Relaxed structures from a DFT study of a neutral Ge atom on Si's site in clean Si(001)-2×1, with its top two layers of Ge

They can include metastable forms and reference structures, such as a clean host or a free molecule. Learned potentials proposed many of the starting structures, and made any amorphous part.

A slab (Ge33H32Si191), relaxed in r2SCAN+rVV10 with the first 64 atoms held:
256
Lattice="15.3748 0 0 0 15.3748 0 0 0 32.5" pbc="T T F"
H 1.133 1.922 6
H 2.711 1.922 6
H 4.977 1.922 6
H 6.554 1.922 6
H 8.82 1.922 6
H 10.398 1.922 6
H 12.664 1.922 6
H 14.242 1.922 6
H 1.133 5.766 6
H 2.711 5.766 6
H 4.977 5.766 6
H 6.554 5.766 6
H 8.82 5.766 6
H 10.398 5.766 6
H 12.664 5.766 6
H 14.242 5.766 6
H 1.133 9.609 6
H 2.711 9.609 6
H 4.977 9.609 6
H 6.554 9.609 6
H 8.82 9.609 6
H 10.398 9.609 6
H 12.664 9.609 6
H 14.242 9.609 6
H 1.133 13.453 6
H 2.711 13.453 6
H 4.977 13.453 6
H 6.554 13.453 6
H 8.82 13.453 6
H 10.398 13.453 6
H 12.664 13.453 6
H 14.242 13.453 6
Si 0 1.922 6.968
Si 3.844 1.922 6.968
Si 7.687 1.922 6.968
Si 11.531 1.922 6.968
Si 0 5.766 6.968
Si 3.844 5.766 6.968
Si 7.687 5.766 6.968
Si 11.531 5.766 6.968
Si 0 9.609 6.968
Si 3.844 9.609 6.968
Si 7.687 9.609 6.968
Si 11.531 9.609 6.968
Si 0 13.453 6.968
Si 3.844 13.453 6.968
Si 7.687 13.453 6.968
Si 11.531 13.453 6.968
Si 0 0 8.327
Si 3.844 0 8.327
Si 7.687 0 8.327
Si 11.531 0 8.327
Si 0 3.844 8.327
Si 3.844 3.844 8.327
Si 7.687 3.844 8.327
Si 11.531 3.844 8.327
Si 0 7.687 8.327
Si 3.844 7.687 8.327
Si 7.687 7.687 8.327
Si 11.531 7.687 8.327
Si 0 11.531 8.327
Si 3.844 11.531 8.327
Si 7.687 11.531 8.327
Si 11.531 11.531 8.327
Si 1.922 0 9.682
Si 5.765 0 9.687
Si 9.609 0 9.682
Si 13.453 0 9.687
Si 1.922 3.844 9.682
Si 5.766 3.844 9.687
Si 9.609 3.844 9.682
Si 13.453 3.844 9.687
Si 1.922 7.687 9.682
Si 5.765 7.687 9.687
Si 9.609 7.687 9.682
Si 13.453 7.687 9.687
Si 1.922 11.531 9.682
Si 5.766 11.531 9.687
Si 9.609 11.531 9.682
Si 13.453 11.531 9.687
Si 1.922 1.922 11.038
Si 5.765 1.922 11.047
Si 9.609 1.922 11.038
Si 13.453 1.922 11.047
Si 1.922 5.766 11.038
Si 5.765 5.766 11.047
Si 9.609 5.766 11.038
Si 13.453 5.765 11.047
Si 1.922 9.609 11.038
Si 5.765 9.609 11.047
Si 9.609 9.609 11.038
Si 13.453 9.609 11.047
Si 1.922 13.453 11.037
Si 5.765 13.453 11.047
Si 9.609 13.453 11.038
Si 13.453 13.453 11.047
Si 0.006 1.922 12.401
Si 3.838 1.923 12.401
Si 7.693 1.922 12.401
Si 11.526 1.922 12.401
Si 0.005 5.765 12.401
Si 3.838 5.766 12.401
Si 7.692 5.765 12.401
Si 11.526 5.766 12.401
Si 0.006 9.608 12.401
Si 3.838 9.609 12.401
Si 7.692 9.609 12.401
Si 11.526 9.609 12.401
Si 0.006 13.452 12.401
Si 3.838 13.453 12.401
Si 7.692 13.453 12.401
Si 11.526 13.453 12.401
Si 0.012 -0.001 13.76
Si 3.837 0.001 13.759
Si 7.698 0 13.76
Si 11.526 0 13.76
Si 0.006 3.844 13.761
Si 3.833 3.844 13.761
Si 7.693 3.843 13.76
Si 11.52 3.844 13.761
Si 0.011 7.686 13.761
Si 3.838 7.688 13.761
Si 7.698 7.687 13.761
Si 11.526 7.688 13.76
Si 0.006 11.53 13.76
Si 3.831 11.532 13.76
Si 7.692 11.531 13.76
Si 11.52 11.531 13.76
Si 1.926 0.001 15.137
Si 5.768 0.001 15.101
Si 9.613 0 15.136
Si 13.458 -0.001 15.1
Si 1.918 3.844 15.137
Si 5.762 3.844 15.103
Si 9.606 3.843 15.136
Si 13.45 3.844 15.103
Si 1.926 7.687 15.137
Si 5.769 7.688 15.103
Si 9.613 7.687 15.136
Si 13.456 7.687 15.103
Si 1.918 11.53 15.138
Si 5.761 11.532 15.101
Si 9.605 11.531 15.136
Si 13.451 11.53 15.101
Si 1.923 1.923 16.505
Si 5.765 1.921 16.453
Si 9.61 1.922 16.503
Si 13.456 1.92 16.452
Si 1.922 5.766 16.504
Si 5.766 5.766 16.456
Si 9.609 5.765 16.502
Si 13.453 5.765 16.456
Si 1.921 9.608 16.505
Si 5.763 9.611 16.452
Si 9.608 9.609 16.503
Si 13.454 9.609 16.453
Si 1.922 13.453 16.502
Si 5.764 13.454 16.453
Si 9.609 13.453 16.501
Si 13.454 13.452 16.453
Si 3.87 1.926 17.84
Si 7.662 1.919 17.836
Si 11.56 1.92 17.834
Si 15.35 1.92 17.839
Si 3.869 5.764 17.839
Si 7.664 5.768 17.839
Si 11.555 5.763 17.839
Si 15.35 5.767 17.839
Si 3.869 9.611 17.84
Si 7.659 9.61 17.835
Si 11.557 9.612 17.836
Si 15.348 9.605 17.84
Si 11.558 13.449 17.834
Si 3.868 13.452 17.838
Si 7.661 13.457 17.834
Si 15.35 13.454 17.837
Si 3.867 0.001 19.193
Si 7.635 -0.001 19.201
Si 15.323 -0.001 19.202
Si 3.9 3.846 19.205
Si 7.663 3.842 19.191
Si 11.591 3.839 19.198
Si 15.352 3.844 19.195
Si 3.866 7.687 19.196
Si 7.627 7.691 19.199
Si 11.555 7.688 19.191
Si 15.319 7.685 19.205
Si 3.895 11.533 19.202
Si 7.661 11.534 19.189
Si 11.583 11.531 19.201
Si 15.351 11.53 19.192
Si 11.557 15.371 19.189
Si 1.91 0.002 20.479
Si 1.936 3.845 20.479
Si 9.627 3.811 20.462
Si 1.907 7.689 20.48
Si 9.591 7.72 20.463
Si 1.934 11.533 20.478
Si 9.618 11.538 20.473
Si 9.6 15.367 20.474
Si 5.742 0.001 20.633
Si 5.793 3.847 20.639
Si 13.478 3.843 20.638
Si 5.741 7.688 20.639
Si 13.425 7.683 20.639
Si 5.789 11.534 20.632
Si 13.476 11.529 20.632
Si 13.43 15.371 20.631
Si 1.923 1.924 21.813
Si 9.611 1.907 21.807
Si 1.923 5.766 21.813
Ge 9.61 5.765 21.823
Si 1.921 9.612 21.813
Si 9.606 9.625 21.808
Si 1.923 13.454 21.812
Si 9.609 13.452 21.812
Si 5.767 1.923 22.014
Si 13.454 1.917 22.012
Si 5.765 5.767 22.024
Si 13.454 5.763 22.024
Si 5.764 9.613 22.013
Si 13.451 9.608 22.014
Si 13.453 13.45 22.012
Si 5.765 13.455 22.012
Ge 7.749 1.8 23.346
Ge 11.469 9.731 23.346
Ge 0.055 1.783 23.353
Ge 11.476 2.049 23.35
Ge 3.79 2.057 23.355
Ge 3.785 5.626 23.357
Ge 11.513 5.615 23.418
Ge 0.06 5.901 23.355
Ge 7.707 5.916 23.418
Ge 0.053 9.471 23.354
Ge 7.742 9.482 23.352
Ge 3.787 9.744 23.354
Ge 3.79 13.314 23.356
Ge 11.477 13.305 23.354
Ge 0.055 13.586 23.353
Ge 7.742 13.598 23.355
Ge 0.971 3.841 24.192
Ge 8.652 3.857 24.208
Ge 2.871 7.685 24.191
Ge 10.567 7.673 24.206
Ge 0.971 11.529 24.191
Ge 8.659 11.54 24.188
Ge 2.873 15.372 24.189
Ge 10.559 15.365 24.184
Ge 8.195 0.012 25.037
Ge 3.336 3.84 25.044
Ge 0.508 7.687 25.041
Ge 3.336 11.529 25.042
Ge 11.023 11.518 25.039
Ge 0.508 15.373 25.039
Ge 11.022 3.809 25.063
Ge 8.2 7.721 25.063

A slab (Ge33H32Si191), relaxed in r2SCAN+rVV10 with the first 64 atoms held:
256
Lattice="15.3748 0 0 0 15.3748 0 0 0 32.5" pbc="T T F"
H 1.133 1.922 6
H 2.711 1.922 6
H 4.977 1.922 6
H 6.554 1.922 6
H 8.82 1.922 6
H 10.398 1.922 6
H 12.664 1.922 6
H 14.242 1.922 6
H 1.133 5.766 6
H 2.711 5.766 6
H 4.977 5.766 6
H 6.554 5.766 6
H 8.82 5.766 6
H 10.398 5.766 6
H 12.664 5.766 6
H 14.242 5.766 6
H 1.133 9.609 6
H 2.711 9.609 6
H 4.977 9.609 6
H 6.554 9.609 6
H 8.82 9.609 6
H 10.398 9.609 6
H 12.664 9.609 6
H 14.242 9.609 6
H 1.133 13.453 6
H 2.711 13.453 6
H 4.977 13.453 6
H 6.554 13.453 6
H 8.82 13.453 6
H 10.398 13.453 6
H 12.664 13.453 6
H 14.242 13.453 6
Si 0 1.922 6.968
Si 3.844 1.922 6.968
Si 7.687 1.922 6.968
Si 11.531 1.922 6.968
Si 0 5.766 6.968
Si 3.844 5.766 6.968
Si 7.687 5.766 6.968
Si 11.531 5.766 6.968
Si 0 9.609 6.968
Si 3.844 9.609 6.968
Si 7.687 9.609 6.968
Si 11.531 9.609 6.968
Si 0 13.453 6.968
Si 3.844 13.453 6.968
Si 7.687 13.453 6.968
Si 11.531 13.453 6.968
Si 0 0 8.327
Si 3.844 0 8.327
Si 7.687 0 8.327
Si 11.531 0 8.327
Si 0 3.844 8.327
Si 3.844 3.844 8.327
Si 7.687 3.844 8.327
Si 11.531 3.844 8.327
Si 0 7.687 8.327
Si 3.844 7.687 8.327
Si 7.687 7.687 8.327
Si 11.531 7.687 8.327
Si 0 11.531 8.327
Si 3.844 11.531 8.327
Si 7.687 11.531 8.327
Si 11.531 11.531 8.327
Si 1.922 0 9.682
Si 5.766 0 9.686
Si 9.609 0 9.682
Si 13.453 0 9.686
Si 1.922 3.844 9.682
Si 5.765 3.844 9.687
Si 9.609 3.844 9.682
Si 13.453 3.844 9.687
Si 1.922 7.687 9.682
Si 5.766 7.687 9.687
Si 9.609 7.687 9.682
Si 13.453 7.687 9.687
Si 1.922 11.531 9.682
Si 5.765 11.531 9.687
Si 9.609 11.531 9.682
Si 13.453 11.531 9.687
Si 1.922 1.922 11.038
Si 5.766 1.922 11.047
Si 9.609 1.922 11.038
Si 13.453 1.921 11.046
Si 1.922 5.765 11.038
Si 5.766 5.766 11.047
Si 9.609 5.766 11.038
Si 13.453 5.766 11.047
Si 1.922 9.609 11.038
Si 5.766 9.609 11.047
Si 9.609 9.609 11.038
Si 13.453 9.609 11.047
Si 1.922 13.453 11.039
Si 5.766 13.453 11.047
Si 9.609 13.453 11.038
Si 13.453 13.454 11.046
Si 0.005 1.921 12.401
Si 3.839 1.922 12.401
Si 7.692 1.921 12.402
Si 11.526 1.921 12.401
Si 0.005 5.765 12.401
Si 3.839 5.766 12.402
Si 7.693 5.765 12.402
Si 11.526 5.766 12.401
Si 0.005 9.609 12.401
Si 3.839 9.61 12.401
Si 7.692 9.609 12.401
Si 11.526 9.61 12.401
Si 0.005 13.453 12.401
Si 3.839 13.454 12.402
Si 7.692 13.453 12.402
Si 11.526 13.454 12.401
Si 0.005 0 13.761
Si 3.833 0.001 13.761
Si 7.692 0 13.761
Si 11.52 0 13.761
Si 0.01 3.842 13.759
Si 3.839 3.844 13.76
Si 7.698 3.843 13.761
Si 11.527 3.843 13.759
Si 0.005 7.687 13.76
Si 3.833 7.688 13.761
Si 7.693 7.687 13.76
Si 11.52 7.688 13.76
Si 0.01 11.532 13.759
Si 3.839 11.532 13.76
Si 7.698 11.531 13.761
Si 11.527 11.533 13.759
Si 1.918 0 15.137
Si 5.762 0 15.104
Si 9.605 0 15.137
Si 13.45 0 15.103
Si 1.924 3.842 15.134
Si 5.769 3.844 15.103
Si 9.614 3.842 15.134
Si 13.456 3.843 15.103
Si 1.918 7.687 15.136
Si 5.763 7.688 15.103
Si 9.606 7.687 15.136
Si 13.45 7.687 15.103
Si 1.924 11.533 15.134
Si 5.769 11.531 15.104
Si 9.614 11.533 15.134
Si 13.456 11.531 15.103
Si 1.922 1.922 16.503
Si 5.765 1.922 16.457
Si 9.609 1.922 16.503
Si 13.453 1.922 16.456
Si 1.92 5.763 16.499
Si 5.766 5.766 16.455
Si 9.612 5.763 16.499
Si 13.453 5.765 16.455
Si 1.92 9.612 16.499
Si 5.766 9.609 16.456
Si 9.612 9.612 16.499
Si 13.453 9.609 16.455
Si 1.922 13.453 16.503
Si 5.766 13.453 16.456
Si 9.609 13.453 16.504
Si 13.453 13.453 16.455
Si 3.868 1.92 17.84
Si 7.662 1.925 17.84
Si 11.555 1.92 17.838
Si 15.35 1.925 17.838
Si 3.865 5.764 17.834
Si 7.667 5.76 17.834
Si 11.556 5.767 17.838
Si 15.35 5.763 17.838
Si 3.865 9.61 17.834
Si 7.667 9.615 17.834
Si 11.556 9.606 17.838
Si 15.35 9.612 17.838
Si 3.869 13.455 17.84
Si 7.662 13.45 17.84
Si 11.555 13.454 17.838
Si 15.35 13.45 17.838
Si 3.897 0 19.204
Si 7.663 0 19.195
Si 11.583 0 19.201
Si 15.352 0 19.191
Si 3.866 3.845 19.195
Si 7.635 3.844 19.205
Si 11.553 3.843 19.193
Si 15.322 3.844 19.202
Si 3.871 7.687 19.186
Si 7.691 7.687 19.175
Si 11.587 7.687 19.203
Si 15.349 7.688 19.192
Si 3.866 11.531 19.195
Si 7.635 11.531 19.205
Si 11.554 11.53 19.193
Si 15.322 11.531 19.202
Si 1.934 0.001 20.479
Si 9.622 -0.001 20.48
Si 1.909 3.845 20.48
Si 9.596 3.843 20.481
Si 1.928 7.689 20.481
Si 9.629 7.686 20.482
Si 1.909 11.533 20.481
Si 9.597 11.53 20.481
Si 5.789 0 20.637
Si 13.477 0 20.629
Si 5.741 3.837 20.637
Si 13.428 3.843 20.633
Ge 5.792 7.688 20.642
Si 13.478 7.687 20.632
Si 5.741 11.537 20.637
Si 13.429 11.53 20.632
Si 1.922 1.923 21.813
Si 9.609 1.92 21.815
Si 1.924 5.766 21.816
Si 9.608 5.764 21.818
Si 1.925 9.611 21.815
Si 9.608 9.609 21.816
Si 1.921 13.454 21.814
Si 9.609 13.452 21.814
Si 5.765 1.919 22.018
Si 13.453 1.92 22.009
Si 5.765 5.736 22.042
Si 13.454 5.766 22.012
Si 5.766 9.639 22.042
Si 13.454 9.608 22.012
Si 5.765 13.456 22.018
Si 13.453 13.454 22.01
Ge 3.785 1.787 23.358
Ge 11.479 1.785 23.353
Ge 0.053 2.053 23.352
Ge 7.743 2.06 23.359
Ge 0.054 5.627 23.356
Ge 7.748 5.622 23.37
Ge 3.784 5.894 23.368
Ge 11.479 5.903 23.355
Ge 3.784 9.48 23.368
Ge 11.478 9.474 23.355
Ge 0.056 9.743 23.354
Ge 7.749 9.753 23.37
Ge 0.052 13.315 23.354
Ge 7.744 13.316 23.357
Ge 3.786 13.588 23.358
Ge 11.479 13.591 23.353
Ge 8.661 0.001 24.19
Ge 2.859 3.839 24.203
Ge 10.568 3.843 24.191
Ge 0.97 7.684 24.194
Ge 8.657 7.688 24.197
Ge 2.86 11.535 24.202
Ge 10.567 11.534 24.192
Ge 0.97 15.372 24.192
Ge 3.333 0 25.043
Ge 11.026 0.001 25.041
Ge 0.492 3.838 25.043
Ge 3.333 7.687 25.048
Ge 11.024 7.689 25.041
Ge 0.494 11.531 25.043
Ge 8.209 3.837 25.053
Ge 8.208 11.539 25.052

A slab (Ge33H32Si191), relaxed in r2SCAN+rVV10 with the first 64 atoms held:
256
Lattice="15.3748 0 0 0 15.3748 0 0 0 32.5" pbc="T T F"
H 1.133 1.922 6
H 2.711 1.922 6
H 4.977 1.922 6
H 6.554 1.922 6
H 8.82 1.922 6
H 10.398 1.922 6
H 12.664 1.922 6
H 14.242 1.922 6
H 1.133 5.766 6
H 2.711 5.766 6
H 4.977 5.766 6
H 6.554 5.766 6
H 8.82 5.766 6
H 10.398 5.766 6
H 12.664 5.766 6
H 14.242 5.766 6
H 1.133 9.609 6
H 2.711 9.609 6
H 4.977 9.609 6
H 6.554 9.609 6
H 8.82 9.609 6
H 10.398 9.609 6
H 12.664 9.609 6
H 14.242 9.609 6
H 1.133 13.453 6
H 2.711 13.453 6
H 4.977 13.453 6
H 6.554 13.453 6
H 8.82 13.453 6
H 10.398 13.453 6
H 12.664 13.453 6
H 14.242 13.453 6
Si 0 1.922 6.968
Si 3.844 1.922 6.968
Si 7.687 1.922 6.968
Si 11.531 1.922 6.968
Si 0 5.766 6.968
Si 3.844 5.766 6.968
Si 7.687 5.766 6.968
Si 11.531 5.766 6.968
Si 0 9.609 6.968
Si 3.844 9.609 6.968
Si 7.687 9.609 6.968
Si 11.531 9.609 6.968
Si 0 13.453 6.968
Si 3.844 13.453 6.968
Si 7.687 13.453 6.968
Si 11.531 13.453 6.968
Si 0 0 8.327
Si 3.844 0 8.327
Si 7.687 0 8.327
Si 11.531 0 8.327
Si 0 3.844 8.327
Si 3.844 3.844 8.327
Si 7.687 3.844 8.327
Si 11.531 3.844 8.327
Si 0 7.687 8.327
Si 3.844 7.687 8.327
Si 7.687 7.687 8.327
Si 11.531 7.687 8.327
Si 0 11.531 8.327
Si 3.844 11.531 8.327
Si 7.687 11.531 8.327
Si 11.531 11.531 8.327
Si 1.922 0 9.682
Si 5.765 0 9.686
Si 9.609 0 9.682
Si 13.453 0 9.686
Si 1.922 3.844 9.682
Si 5.766 3.844 9.687
Si 9.609 3.844 9.682
Si 13.453 3.843 9.687
Si 1.922 7.687 9.682
Si 5.765 7.687 9.687
Si 9.609 7.687 9.682
Si 13.453 7.687 9.687
Si 1.922 11.531 9.682
Si 5.766 11.531 9.687
Si 9.609 11.531 9.682
Si 13.453 11.531 9.687
Si 1.922 1.922 11.038
Si 5.766 1.922 11.047
Si 9.609 1.922 11.038
Si 13.453 1.921 11.046
Si 1.922 5.765 11.038
Si 5.766 5.766 11.047
Si 9.609 5.766 11.038
Si 13.453 5.765 11.047
Si 1.922 9.609 11.038
Si 5.766 9.609 11.047
Si 9.609 9.609 11.038
Si 13.453 9.609 11.047
Si 1.922 13.453 11.039
Si 5.766 13.453 11.047
Si 9.609 13.453 11.039
Si 13.453 13.454 11.046
Si 0.005 1.92 12.401
Si 3.839 1.922 12.402
Si 7.692 1.921 12.402
Si 11.526 1.921 12.401
Si 0.005 5.765 12.401
Si 3.839 5.766 12.401
Si 7.692 5.765 12.401
Si 11.526 5.766 12.401
Si 0.005 9.609 12.401
Si 3.839 9.61 12.402
Si 7.693 9.609 12.401
Si 11.526 9.61 12.401
Si 0.005 13.453 12.401
Si 3.839 13.453 12.402
Si 7.692 13.453 12.402
Si 11.527 13.454 12.401
Si 0.011 0 13.761
Si 3.839 0 13.761
Si 7.698 0 13.761
Si 11.526 0 13.761
Si 0.004 3.842 13.759
Si 3.833 3.844 13.761
Si 7.692 3.843 13.76
Si 11.521 3.843 13.759
Si 0.011 7.687 13.76
Si 3.838 7.688 13.76
Si 7.698 7.687 13.761
Si 11.526 7.688 13.76
Si 0.004 11.532 13.759
Si 3.833 11.532 13.761
Si 7.692 11.531 13.76
Si 11.521 11.532 13.759
Si 1.926 0 15.137
Si 5.769 0 15.104
Si 9.613 0 15.137
Si 13.456 0 15.103
Si 1.917 3.842 15.134
Si 5.762 3.844 15.104
Si 9.607 3.842 15.134
Si 13.45 3.843 15.103
Si 1.925 7.687 15.136
Si 5.769 7.688 15.103
Si 9.613 7.687 15.136
Si 13.456 7.688 15.103
Si 1.917 11.533 15.134
Si 5.762 11.531 15.104
Si 9.607 11.533 15.134
Si 13.45 11.531 15.103
Si 1.923 1.922 16.504
Si 5.766 1.922 16.456
Si 9.609 1.922 16.503
Si 13.453 1.922 16.455
Si 1.919 5.763 16.499
Si 5.765 5.766 16.456
Si 9.611 5.763 16.499
Si 13.453 5.766 16.455
Si 1.919 9.612 16.499
Si 5.766 9.609 16.456
Si 9.612 9.612 16.499
Si 13.453 9.609 16.455
Si 1.922 13.453 16.503
Si 5.765 13.453 16.456
Si 9.609 13.452 16.503
Si 13.453 13.453 16.455
Si 3.869 1.924 17.84
Si 7.662 1.92 17.84
Si 11.556 1.924 17.838
Si 15.351 1.92 17.838
Si 3.864 5.76 17.834
Si 7.666 5.764 17.834
Si 11.556 5.763 17.838
Si 15.35 5.768 17.838
Si 3.865 9.615 17.834
Si 7.666 9.61 17.835
Si 11.556 9.611 17.838
Si 15.35 9.607 17.839
Si 11.555 13.45 17.838
Si 3.869 13.45 17.84
Si 7.662 13.455 17.84
Si 15.351 13.455 17.838
Si 3.867 0 19.195
Si 7.634 0 19.204
Si 11.553 0 19.191
Si 15.323 0 19.201
Si 3.896 3.845 19.205
Si 7.664 3.844 19.195
Si 11.584 3.844 19.202
Si 15.352 3.845 19.193
Si 3.84 7.687 19.175
Si 7.66 7.687 19.186
Si 11.557 7.687 19.193
Si 15.319 7.687 19.204
Si 3.896 11.531 19.205
Si 7.664 11.531 19.195
Si 11.584 11.531 19.202
Si 15.352 11.531 19.193
Si 1.91 0.001 20.48
Si 9.597 0 20.48
Si 1.934 3.845 20.48
Si 9.623 3.845 20.48
Si 1.902 7.688 20.484
Si 9.603 7.687 20.482
Si 1.934 11.533 20.48
Si 9.623 11.531 20.48
Si 5.741 -0.001 20.637
Si 13.429 -0.001 20.629
Si 5.79 3.837 20.637
Si 13.477 3.844 20.632
Ge 5.739 7.687 20.643
Si 13.428 7.687 20.632
Si 5.79 11.537 20.637
Si 13.477 11.531 20.632
Si 1.923 1.924 21.814
Si 9.609 1.922 21.812
Si 1.924 5.765 21.818
Si 9.607 5.765 21.817
Si 1.923 9.613 21.816
Si 9.607 9.61 21.815
Si 1.924 13.454 21.814
Si 9.609 13.453 21.814
Si 5.765 1.919 22.018
Si 13.453 1.92 22.009
Si 5.766 5.735 22.043
Si 13.452 5.765 22.012
Si 5.765 9.639 22.043
Si 13.452 9.608 22.012
Si 5.766 13.455 22.018
Si 13.454 13.454 22.009
Ge 0.053 1.783 23.351
Ge 7.745 1.788 23.357
Ge 3.787 2.057 23.358
Ge 11.479 2.055 23.351
Ge 3.783 5.618 23.372
Ge 11.477 5.628 23.357
Ge 0.053 5.9 23.355
Ge 7.747 5.895 23.369
Ge 0.053 9.472 23.355
Ge 7.748 9.481 23.367
Ge 11.476 9.744 23.354
Ge 3.782 9.751 23.37
Ge 3.788 13.313 23.361
Ge 11.48 13.316 23.353
Ge 0.054 13.588 23.352
Ge 7.745 13.588 23.359
Ge 0.963 3.84 24.194
Ge 8.672 3.839 24.202
Ge 2.873 7.684 24.196
Ge 10.561 7.686 24.194
Ge 0.963 11.531 24.194
Ge 8.672 11.536 24.203
Ge 2.87 15.372 24.19
Ge 10.56 15.373 24.188
Ge 0.506 -0.001 25.039
Ge 8.197 0.001 25.043
Ge 11.039 3.838 25.043
Ge 0.507 7.686 25.04
Ge 8.199 7.689 25.047
Ge 11.039 11.532 25.043
Ge 3.323 3.833 25.055
Ge 3.323 11.535 25.055
